Relaxed structures from a DFT study of a Si dangling bond (backed by three O) near the interface of SiO2 on Si(001) (model 2)

They can include metastable forms and reference structures, such as a clean host or a free molecule. Learned potentials proposed many of the starting structures, and made any amorphous part.

A reaction's end (H7O85Si167, net moment 1 μB), relaxed in r2SCAN:
259
Lattice="12.1738 0 0 0 12.1738 0 0.0833 -0.0539 29.9199" pbc="T T T"
H 12.126 8.181 0.059
Si 9.072 6.947 0.209
Si 7.029 10.748 0.542
Si 4.106 5.249 0.663
O 7.855 7.934 0.657
Si 0.932 0.409 0.814
O 8.605 5.576 0.933
H 3.533 1.232 1.105
Si 10.07 3.014 1.116
O 3.86 6.799 1.055
Si 11.166 7.757 1.093
O 2.043 11.424 1.139
Si 4.918 1.761 1.212
Si 0.031 4.105 1.225
Si 10.909 11.648 1.265
Si 7.319 8.839 1.937
O 2.986 9.101 1.882
Si 6.147 0.055 2.212
Si 8.735 4.595 2.24
Si 1.137 2.336 2.296
Si 4.738 3.758 2.365
Si 3.54 7.651 2.412
Si 9.924 1.15 2.496
Si 12.057 6.073 2.468
Si 10.994 9.656 2.466
Si 2.512 10.566 2.451
Si 6.737 4.272 3.535
Si 5.588 7.999 3.502
Si 7.928 0.66 3.639
Si 9.032 9.187 3.619
Si 4.353 11.497 3.613
Si 2.96 3.003 3.678
Si 1.799 6.678 3.706
Si 10.276 5.462 3.825
Si 0.637 10.223 3.827
Si 11.654 1.812 3.88
Si 6.128 6.125 4.895
Si 3.678 1.162 4.975
Si 7.307 2.477 4.991
Si 2.392 4.837 5.049
Si 9.638 7.351 5.047
Si 4.939 9.713 5.012
Si 8.49 10.991 5.017
Si 0.052 12.104 5.131
Si 10.973 3.656 5.159
Si 1.222 8.431 5.169
Si 4.29 5.477 6.308
Si 1.897 0.56 6.419
Si 5.487 1.827 6.351
Si 9.112 3.032 6.425
Si 7.854 6.701 6.403
Si 11.501 7.887 6.433
Si 3.104 9.092 6.403
Si 6.703 10.356 6.404
Si 10.335 11.537 6.402
Si 0.619 4.269 6.486
Si 6.095 0.008 7.738
Si 4.881 3.656 7.716
Si 3.679 7.269 7.744
Si 9.738 1.19 7.761
Si 1.25 2.396 7.77
Si 8.499 4.87 7.763
Si 12.142 6.087 7.817
Si 7.277 8.527 7.768
Si 10.937 9.726 7.781
Si 2.485 10.917 7.775
Si 7.92 0.579 9.111
Si 11.584 1.774 9.117
Si 3.067 3.034 9.115
Si 6.687 4.245 9.125
Si 1.832 6.711 9.12
Si 5.463 7.913 9.132
Si 9.107 9.116 9.124
Si 0.621 10.329 9.113
Si 4.293 11.568 9.122
Si 10.317 5.457 9.153
Si 3.667 1.199 10.492
Si 7.287 2.385 10.465
Si 10.942 3.595 10.462
Si 2.439 4.87 10.455
Si 6.097 6.095 10.475
Si 9.724 7.312 10.489
Si 1.224 8.531 10.505
Si 4.869 9.752 10.492
Si 8.525 10.94 10.49
Si 12.194 12.129 10.509
Si 9.116 2.955 11.813
Si 0.598 4.245 11.786
Si 4.271 5.477 11.814
Si 6.695 10.362 11.843
Si 1.858 0.559 11.873
Si 5.484 1.786 11.866
Si 7.909 6.725 11.851
Si 11.543 7.934 11.851
Si 3.041 9.181 11.865
Si 10.362 11.497 11.869
Si 1.245 2.435 13.134
Si 8.498 4.819 13.091
Si 12.12 6.065 13.128
Si 3.683 7.329 13.138
Si 9.709 1.128 13.208
Si 4.901 3.652 13.172
Si 7.349 8.594 13.221
Si 10.977 9.714 13.322
Si 2.427 10.938 13.348
Si 6.032 12.12 13.263
Si 11.596 1.786 14.446
Si 1.797 6.732 14.378
Si 3.077 3.031 14.493
Si 6.738 4.26 14.525
Si 10.269 5.422 14.462
Si 5.512 7.949 14.507
Si 7.868 0.51 14.597
Si 9.134 9.157 14.705
Si 4.264 11.492 14.748
Si 0.595 10.338 14.766
Si 2.54 4.973 15.686
Si 7.396 2.437 15.849
Si 10.967 3.592 15.769
Si 6.349 6.194 15.813
Si 9.399 7.104 15.873
Si 12.143 0.136 16.015
Si 3.659 1.276 15.953
Si 1.152 8.339 15.974
Si 4.851 9.556 16.112
Si 8.483 10.976 16.157
O 7.864 6.644 16.434
Si 0.607 4.469 16.941
Si 4.218 6.021 17.028
Si 11.483 7.273 17.134
Si 10.094 0.272 17.247
Si 5.557 1.978 17.187
Si 9.348 2.604 17.181
Si 1.791 0.896 17.339
Si 3.203 8.21 17.292
Si 6.741 9.935 17.534
O 12.122 5.838 17.596
O 5.308 3.319 18.077
O 6.01 0.826 18.23
H 2.162 11.937 18.226
Si 1.45 2.982 18.502
O 11.334 8.058 18.543
O 9.14 3.388 18.634
Si 4.258 4.386 18.695
O 2.99 8.511 18.899
O 2.877 3.593 19.028
Si 6.012 11.587 18.999
O 9.903 10.152 19.161
O 8.828 7.837 19.431
Si 7.272 8.375 19.351
Si 10.479 11.646 19.401
O 6.251 7.101 19.503
Si 10.238 8.634 19.555
O 4.526 11.35 19.615
O 0.46 2.905 19.784
O 12.05 11.668 19.861
O 4.861 4.919 20.097
Si 8.897 3.209 20.232
O 7.075 11.676 20.221
O 7.881 1.977 20.455
Si 2.932 8.317 20.509
H 7.046 9.192 20.566
O 9.631 0.057 20.653
Si 5.371 6.345 20.658
O 2.321 0.017 20.796
H 4.828 2.032 20.784
Si 8.1 0.475 20.99
O 10.301 2.872 20.953
O 8.237 4.494 20.971
O 4.065 7.253 21
O 1.433 7.903 20.956
O 10.964 8.665 20.989
Si 3.65 11.263 20.967
Si 11.885 2.736 21.197
O 3.238 9.728 21.217
Si 0.746 12.091 21.175
Si 12.185 7.902 21.732
O 0.159 1.296 21.775
O 11.697 6.365 21.805
O 6.298 5.973 21.942
O 4.551 11.713 22.223
O 0.124 3.842 22.282
Si 7.348 4.78 22.312
O 0.651 10.959 22.299
O 7.843 0.456 22.58
O 6.633 3.397 22.783
Si 12.011 5.275 22.944
H 7.848 11.804 23.077
O 0.1 8.618 23.195
O 8.265 5.252 23.568
Si 12.221 10.197 23.57
O 1.156 5.784 23.703
Si 4.597 0.01 23.762
O 4.971 1.57 23.763
O 10.715 10.756 23.808
O 10.83 5.281 24.029
Si 6.123 2.63 24.119
O 3.14 11.918 24.418
Si 9.426 4.786 24.606
O 5.703 11.378 24.613
O 9.522 3.169 24.699
O 8.195 10.676 24.716
O 0.965 10.483 24.88
O 7.29 1.878 24.966
O 3.236 5.266 25.024
O 5.629 6.354 24.959
O 6.356 8.873 24.956
Si 9.726 11.106 25.038
O 5.453 3.749 25.065
Si 1.648 5.418 25.183
O 9.654 0.539 25.267
Si 6.728 10.392 25.348
Si 8.831 1.928 25.466
Si 4.743 5.11 25.497
Si 2.389 10.978 25.489
O 0.988 3.985 25.604
Si 6.065 7.598 25.889
O 3.325 9.713 25.87
O 9.203 5.449 26.07
O 1.255 6.634 26.185
O 10.257 10.161 26.234
O 2.92 2.458 26.567
O 7.391 7.246 26.741
O 0.46 1.562 26.806
Si 1.385 2.918 26.765
O 4.866 7.914 26.925
O 2.149 11.749 26.887
O 8.85 2.271 27.044
O 6.696 10.546 26.975
O 4.737 5.169 27.116
H 3.637 2.67 27.174
Si 8.288 6.015 27.278
Si 3.737 9.003 27.275
O 12.014 8.514 27.496
Si 1.088 7.441 27.581
Si 11.113 9.878 27.57
Si 0.897 0.235 27.66
O 7.311 4.807 27.764
O 11.983 11.224 27.818
O 2.427 8.305 27.915
O 5.427 2.921 28.075
O 1.134 3.699 28.143
Si 5.773 4.512 28.151
O 5.525 0.298 28.258
O 4.429 10.062 28.303
Si 5.847 10.871 28.353
O 9.278 0.158 28.504
Si 8.898 1.735 28.547
O 9.167 6.578 28.523
O 0.925 6.288 28.727
O 10.004 9.791 28.772
Si 5.874 1.682 29.035
O 1.26 0.738 29.161
O 7.466 1.847 29.285
Si 1.31 4.794 29.295
O 9.898 2.644 29.429
O 5.494 5.128 29.61
Si 9.39 11.1 29.592
O 2.883 4.722 29.744

A reaction's end (H7O85Si167, net moment 1 μB), relaxed in r2SCAN:
259
Lattice="12.1738 0 0 0 12.1738 0 0.0833 -0.0539 29.9199" pbc="T T T"
H 12.125 8.179 0.058
Si 9.069 6.947 0.199
Si 7.028 10.747 0.55
Si 4.109 5.241 0.664
O 7.853 7.935 0.651
Si 0.937 0.411 0.823
O 8.601 5.575 0.919
O 3.855 6.792 1.049
H 3.527 1.228 1.11
Si 10.059 3.005 1.085
Si 11.163 7.752 1.089
O 2.042 11.419 1.139
Si 4.911 1.758 1.218
Si 0.024 4.091 1.22
Si 10.909 11.646 1.259
Si 7.316 8.834 1.936
O 2.982 9.095 1.879
Si 6.143 0.053 2.217
Si 8.731 4.588 2.223
Si 1.131 2.332 2.304
Si 4.734 3.755 2.37
Si 3.535 7.644 2.407
Si 9.916 1.15 2.481
Si 12.051 6.064 2.46
Si 10.989 9.653 2.461
Si 2.51 10.559 2.451
Si 6.737 4.268 3.53
Si 5.583 7.993 3.499
Si 7.926 0.658 3.636
Si 9.029 9.182 3.617
Si 4.348 11.492 3.614
Si 2.955 3.001 3.681
Si 1.792 6.671 3.7
Si 10.268 5.453 3.815
Si 0.632 10.218 3.824
Si 11.641 1.809 3.877
Si 6.125 6.12 4.892
Si 3.672 1.158 4.975
Si 7.303 2.474 4.989
Si 2.386 4.834 5.049
Si 9.633 7.343 5.04
Si 4.934 9.707 5.011
Si 8.486 10.987 5.014
Si 0.043 12.1 5.127
Si 10.964 3.652 5.157
Si 1.217 8.424 5.164
Si 5.482 1.824 6.349
Si 4.286 5.473 6.305
Si 1.888 0.557 6.417
Si 9.105 3.03 6.425
Si 7.85 6.698 6.4
Si 11.495 7.881 6.428
Si 3.098 9.087 6.398
Si 6.698 10.353 6.401
Si 10.33 11.533 6.401
Si 0.611 4.265 6.483
Si 6.089 0.004 7.736
Si 4.874 3.653 7.714
Si 3.674 7.265 7.741
Si 9.732 1.187 7.759
Si 1.243 2.393 7.769
Si 8.491 4.868 7.763
Si 12.135 6.083 7.814
Si 7.273 8.523 7.764
Si 10.931 9.721 7.777
Si 2.477 10.912 7.771
Si 7.915 0.576 9.108
Si 11.577 1.772 9.116
Si 3.059 3.031 9.114
Si 6.678 4.244 9.125
Si 1.827 6.708 9.116
Si 5.458 7.91 9.128
Si 9.102 9.112 9.121
Si 0.614 10.324 9.11
Si 4.286 11.564 9.119
Si 10.311 5.455 9.151
Si 3.659 1.196 10.49
Si 7.282 2.383 10.461
Si 10.936 3.594 10.462
Si 2.434 4.869 10.453
Si 6.086 6.093 10.477
Si 9.718 7.309 10.486
Si 1.217 8.526 10.503
Si 4.864 9.747 10.488
Si 8.52 10.936 10.487
Si 12.187 12.126 10.505
Si 9.109 2.954 11.812
Si 0.593 4.249 11.784
Si 4.259 5.478 11.819
Si 7.902 6.721 11.848
Si 6.69 10.357 11.839
Si 1.848 0.558 11.871
Si 5.479 1.784 11.861
Si 11.536 7.928 11.85
Si 3.036 9.177 11.861
Si 10.356 11.493 11.866
Si 1.24 2.439 13.129
Si 8.492 4.819 13.091
Si 12.111 6.063 13.134
Si 3.664 7.329 13.148
Si 9.704 1.125 13.203
Si 4.898 3.65 13.169
Si 7.341 8.587 13.216
Si 10.971 9.709 13.318
Si 2.42 10.932 13.342
Si 6.028 12.118 13.256
Si 11.591 1.79 14.438
Si 1.775 6.74 14.399
Si 3.075 3.031 14.487
Si 6.732 4.261 14.526
Si 10.26 5.414 14.469
Si 5.504 7.947 14.504
Si 7.865 0.506 14.592
Si 9.128 9.149 14.699
Si 4.257 11.496 14.737
Si 0.591 10.327 14.761
Si 2.536 4.971 15.682
Si 7.396 2.435 15.844
Si 10.95 3.58 15.78
Si 6.334 6.193 15.818
Si 3.659 1.277 15.949
Si 9.386 7.098 15.875
Si 12.155 0.133 15.988
Si 1.119 8.343 16.013
Si 4.842 9.564 16.097
Si 8.485 10.968 16.145
O 7.85 6.644 16.436
Si 0.607 4.451 16.927
Si 4.202 6.027 17.032
Si 10.113 0.258 17.21
Si 5.556 1.991 17.18
Si 9.339 2.564 17.195
Si 11.442 7.25 17.181
Si 1.794 0.884 17.332
Si 3.198 8.224 17.287
Si 6.724 9.958 17.518
O 12.124 5.818 17.581
O 5.297 3.34 18.055
O 6.02 0.867 18.246
H 2.178 11.923 18.212
Si 1.444 2.969 18.493
O 11.222 7.907 18.64
O 9.109 3.262 18.684
Si 4.242 4.386 18.695
O 3.016 8.55 18.893
O 2.871 3.576 19.026
Si 6.038 11.617 18.996
O 10.036 10.165 19.099
O 6.241 7.054 19.44
Si 7.17 8.409 19.36
Si 10.573 11.667 19.354
O 8.738 7.975 19.582
Si 10.204 8.662 19.622
O 4.559 11.391 19.637
O 0.443 2.897 19.768
O 12.144 11.708 19.827
O 4.839 4.907 20.106
O 7.134 11.66 20.18
Si 8.887 3.129 20.292
Si 2.958 8.342 20.5
H 6.712 9.19 20.529
O 9.744 0.115 20.593
O 7.911 1.894 20.627
Si 5.372 6.338 20.628
O 2.373 0.045 20.854
O 1.456 7.934 20.941
O 10.317 2.908 21.011
O 8.212 4.452 20.959
O 4.082 7.267 20.981
O 10.986 8.714 21.032
Si 3.696 11.278 20.991
Si 8.191 0.333 21.077
Si 11.902 2.752 21.202
O 3.269 9.744 21.225
Si 0.786 12.119 21.177
Si 12.217 7.925 21.73
O 0.191 1.316 21.786
O 11.731 6.39 21.8
O 6.315 5.999 21.911
O 8.608 10.232 21.89
O 4.61 11.702 22.25
O 0.176 3.867 22.268
Si 7.331 4.778 22.288
O 0.638 10.98 22.294
H 9.405 10.261 22.44
H 7.916 9.902 22.473
O 6.551 3.43 22.756
Si 12.03 5.29 22.933
O 0.156 8.626 23.203
O 8.252 5.216 23.558
Si 0.071 10.203 23.57
O 1.16 5.797 23.723
Si 4.619 0.008 23.786
O 4.96 1.578 23.779
O 10.702 10.708 23.796
O 10.823 5.29 23.992
Si 6.115 2.643 24.099
O 3.158 11.902 24.424
Si 9.431 4.786 24.59
O 9.561 3.173 24.719
O 5.732 11.408 24.657
O 7.344 1.845 24.812
O 8.225 10.627 24.812
O 0.961 10.52 24.887
O 3.246 5.203 25.015
O 5.61 6.356 24.955
O 6.336 8.886 24.954
O 5.511 3.74 25.113
Si 9.745 11.1 25.06
O 9.687 0.539 25.229
Si 1.662 5.396 25.189
Si 8.843 1.917 25.43
Si 6.735 10.393 25.386
Si 4.753 5.095 25.505
Si 2.396 10.982 25.503
O 0.98 3.969 25.6
Si 6.055 7.601 25.882
O 3.307 9.701 25.889
O 9.204 5.458 26.052
O 1.296 6.608 26.207
O 10.344 10.188 26.241
O 2.918 2.453 26.561
O 7.391 7.247 26.717
O 0.458 1.548 26.818
Si 1.381 2.907 26.764
O 4.869 7.917 26.932
O 2.168 11.759 26.898
O 8.773 2.225 27.013
O 6.681 10.524 27.011
O 4.737 5.171 27.123
H 3.628 2.653 27.181
Si 8.288 6.02 27.263
Si 3.735 8.995 27.294
O 12.034 8.496 27.504
Si 1.105 7.419 27.598
Si 11.152 9.87 27.595
Si 0.918 0.234 27.684
O 7.313 4.812 27.755
O 2.438 8.285 27.942
O 12.031 11.203 27.878
O 5.437 2.918 28.078
O 1.137 3.692 28.139
Si 5.778 4.511 28.153
O 5.505 0.292 28.267
O 4.414 10.056 28.327
Si 5.83 10.866 28.381
O 9.283 0.143 28.485
Si 8.879 1.714 28.527
O 9.163 6.585 28.51
O 0.926 6.272 28.744
O 10.014 9.781 28.768
Si 5.866 1.675 29.041
O 1.283 0.758 29.175
O 7.461 1.816 29.291
Si 1.315 4.777 29.301
O 9.883 2.638 29.393
O 5.5 5.123 29.614
Si 9.394 11.092 29.585
O 2.89 4.704 29.743

A reaction's end (H7O85Si167, net moment 1 μB), relaxed in r2SCAN:
259
Lattice="12.1738 0 0 0 12.1738 0 0.0833 -0.0539 29.9199" pbc="T T T"
H 12.128 8.18 0.063
Si 9.073 6.946 0.215
Si 7.026 10.743 0.548
Si 4.106 5.246 0.665
O 7.853 7.929 0.666
Si 0.928 0.405 0.816
O 8.609 5.57 0.933
H 3.519 1.227 1.122
Si 10.069 3.011 1.123
O 3.861 6.797 1.056
Si 11.167 7.755 1.097
O 2.04 11.42 1.139
Si 4.905 1.756 1.22
Si 0.03 4.101 1.228
Si 10.907 11.645 1.271
Si 7.316 8.836 1.943
O 2.986 9.099 1.882
Si 6.144 0.053 2.214
Si 8.735 4.594 2.243
Si 1.135 2.332 2.298
Si 4.736 3.756 2.368
Si 3.54 7.649 2.413
Si 9.923 1.148 2.501
Si 12.058 6.07 2.47
Si 10.993 9.653 2.47
Si 2.511 10.563 2.451
Si 6.736 4.27 3.536
Si 5.587 7.996 3.505
Si 7.926 0.657 3.64
Si 9.031 9.184 3.623
Si 4.351 11.493 3.614
Si 2.958 3.001 3.68
Si 1.799 6.675 3.707
Si 10.276 5.46 3.827
Si 0.638 10.22 3.829
Si 11.654 1.81 3.883
Si 6.127 6.122 4.896
Si 3.678 1.16 4.976
Si 7.307 2.475 4.991
Si 9.639 7.349 5.048
Si 4.938 9.71 5.014
Si 8.49 10.989 5.019
Si 2.392 4.834 5.051
Si 0.052 12.102 5.133
Si 10.973 3.654 5.161
Si 1.223 8.428 5.17
Si 4.291 5.474 6.308
Si 1.898 0.558 6.42
Si 5.487 1.825 6.351
Si 9.112 3.029 6.425
Si 7.855 6.698 6.404
Si 11.502 7.885 6.433
Si 3.105 9.089 6.403
Si 6.703 10.354 6.404
Si 10.335 11.535 6.402
Si 0.619 4.267 6.487
Si 6.096 0.006 7.737
Si 4.881 3.654 7.716
Si 3.679 7.265 7.744
Si 9.739 1.188 7.76
Si 1.251 2.393 7.77
Si 8.499 4.868 7.763
Si 12.142 6.085 7.817
Si 7.278 8.524 7.767
Si 10.937 9.724 7.78
Si 2.486 10.914 7.774
Si 7.922 0.577 9.109
Si 11.585 1.772 9.116
Si 3.068 3.031 9.114
Si 6.688 4.243 9.124
Si 1.833 6.709 9.119
Si 5.464 7.91 9.13
Si 9.108 9.113 9.122
Si 0.622 10.327 9.111
Si 4.295 11.566 9.12
Si 10.318 5.455 9.152
Si 3.668 1.197 10.49
Si 7.29 2.382 10.462
Si 10.943 3.593 10.46
Si 2.441 4.867 10.453
Si 6.098 6.093 10.474
Si 9.725 7.31 10.487
Si 1.225 8.529 10.502
Si 4.871 9.75 10.488
Si 8.527 10.937 10.487
Si 12.196 12.126 10.506
Si 9.118 2.952 11.81
Si 0.6 4.243 11.784
Si 4.271 5.475 11.811
Si 7.91 6.722 11.849
Si 11.545 7.931 11.848
Si 6.697 10.358 11.839
Si 1.859 0.557 11.871
Si 5.486 1.783 11.862
Si 3.043 9.181 11.861
Si 10.365 11.493 11.864
Si 1.246 2.433 13.131
Si 8.5 4.817 13.088
Si 12.123 6.063 13.125
Si 3.685 7.329 13.132
Si 9.712 1.123 13.201
Si 4.904 3.649 13.166
Si 7.351 8.592 13.218
Si 10.981 9.711 13.318
Si 2.428 10.936 13.347
Si 6.033 12.116 13.258
Si 11.597 1.782 14.441
Si 1.8 6.736 14.373
Si 3.081 3.03 14.486
Si 6.739 4.256 14.522
Si 10.272 5.419 14.458
Si 5.513 7.946 14.503
Si 7.872 0.501 14.587
Si 9.139 9.154 14.701
Si 4.266 11.491 14.745
Si 0.596 10.336 14.764
Si 2.551 4.977 15.673
Si 7.399 2.427 15.835
Si 10.97 3.589 15.763
Si 6.352 6.192 15.809
Si 3.661 1.276 15.948
Si 9.403 7.101 15.869
Si 12.143 0.133 16.012
Si 1.153 8.339 15.976
Si 4.851 9.552 16.108
Si 8.489 10.972 16.151
O 7.867 6.643 16.43
Si 0.621 4.467 16.92
Si 4.224 6.022 17.023
Si 11.485 7.265 17.133
Si 10.094 0.274 17.245
Si 5.563 1.973 17.178
Si 9.345 2.602 17.172
Si 1.793 0.89 17.334
Si 3.204 8.207 17.294
Si 6.745 9.927 17.522
O 12.131 5.83 17.583
O 5.337 3.324 18.058
O 5.993 0.824 18.235
H 2.17 11.93 18.216
Si 1.469 2.986 18.479
O 9.11 3.388 18.619
O 11.332 8.03 18.552
Si 4.28 4.381 18.681
O 2.987 8.501 18.903
O 2.907 3.572 19.002
Si 6.02 11.575 18.986
O 9.918 10.145 19.136
O 8.824 7.843 19.441
Si 7.266 8.374 19.351
Si 10.487 11.64 19.396
O 6.251 7.096 19.501
Si 10.239 8.631 19.553
O 4.544 11.32 19.616
O 0.479 2.966 19.76
O 12.058 11.66 19.851
O 4.878 4.904 20.089
Si 8.899 3.203 20.22
O 7.097 11.665 20.193
O 7.897 1.963 20.465
Si 2.932 8.3 20.512
H 7.028 9.193 20.562
O 9.642 0.034 20.659
Si 5.375 6.331 20.654
O 2.338 -0.014 20.777
O 10.323 2.873 20.901
Si 8.109 0.457 20.987
O 8.246 4.483 20.974
O 4.06 7.227 20.995
O 1.431 7.898 20.964
O 10.965 8.679 20.988
Si 3.666 11.237 20.966
Si 11.905 2.76 21.166
O 3.253 9.704 21.228
Si 0.763 12.09 21.155
O 0.218 1.324 21.721
Si 12.18 7.913 21.738
O 11.68 6.381 21.823
O 6.303 5.963 21.939
O 4.557 11.706 22.22
O 0.117 3.855 22.27
Si 7.351 4.768 22.311
O 0.641 10.989 22.307
O 7.814 0.419 22.57
O 6.632 3.386 22.776
Si 12.002 5.28 22.948
H 10.311 1.35 23.057
H 7.846 11.766 23.066
O 0.096 8.64 23.195
O 8.264 5.236 23.573
Si 12.216 10.218 23.575
O 1.149 5.786 23.708
Si 4.597 0.006 23.758
O 4.964 1.567 23.755
O 10.712 10.777 23.827
O 10.826 5.264 24.037
Si 6.117 2.623 24.112
O 3.14 11.912 24.415
Si 9.42 4.783 24.621
O 5.701 11.38 24.617
O 8.191 10.664 24.716
O 9.511 3.17 24.752
O 0.963 10.492 24.884
O 7.281 1.867 24.959
O 3.235 5.267 25.022
O 5.633 6.348 24.966
O 6.341 8.871 24.959
O 5.449 3.744 25.058
Si 9.715 11.1 25.06
Si 1.648 5.418 25.186
O 9.628 0.526 25.335
Si 6.722 10.388 25.35
Si 8.807 1.923 25.497
Si 4.742 5.104 25.497
Si 2.389 10.98 25.492
O 0.988 3.985 25.606
Si 6.058 7.597 25.894
O 3.319 9.711 25.876
O 9.2 5.471 26.073
O 1.256 6.633 26.19
O 10.246 10.139 26.242
O 2.92 2.455 26.563
O 0.458 1.561 26.806
Si 1.385 2.915 26.765
O 7.384 7.258 26.752
O 4.854 7.907 26.928
O 2.15 11.751 26.89
O 6.694 10.543 26.977
O 8.794 2.271 27.072
O 4.733 5.155 27.116
H 3.635 2.665 27.173
Si 8.284 6.028 27.284
Si 3.732 9 27.28
O 12.011 8.507 27.504
Si 1.086 7.436 27.587
Si 11.11 9.87 27.576
Si 0.892 0.232 27.66
O 7.309 4.817 27.765
O 11.979 11.22 27.81
O 2.422 8.304 27.923
O 5.443 2.915 28.079
O 1.139 3.693 28.145
Si 5.775 4.508 28.153
O 5.528 0.294 28.265
O 4.428 10.059 28.306
Si 5.846 10.866 28.357
O 9.273 0.156 28.516
O 9.166 6.587 28.528
Si 8.881 1.729 28.571
O 0.923 6.282 28.731
O 10.005 9.789 28.783
Si 5.87 1.676 29.048
O 1.252 0.732 29.162
O 7.459 1.831 29.329
Si 1.309 4.789 29.298
O 9.891 2.643 29.436
O 5.492 5.124 29.611
Si 9.388 11.096 29.601
O 2.881 4.719 29.749
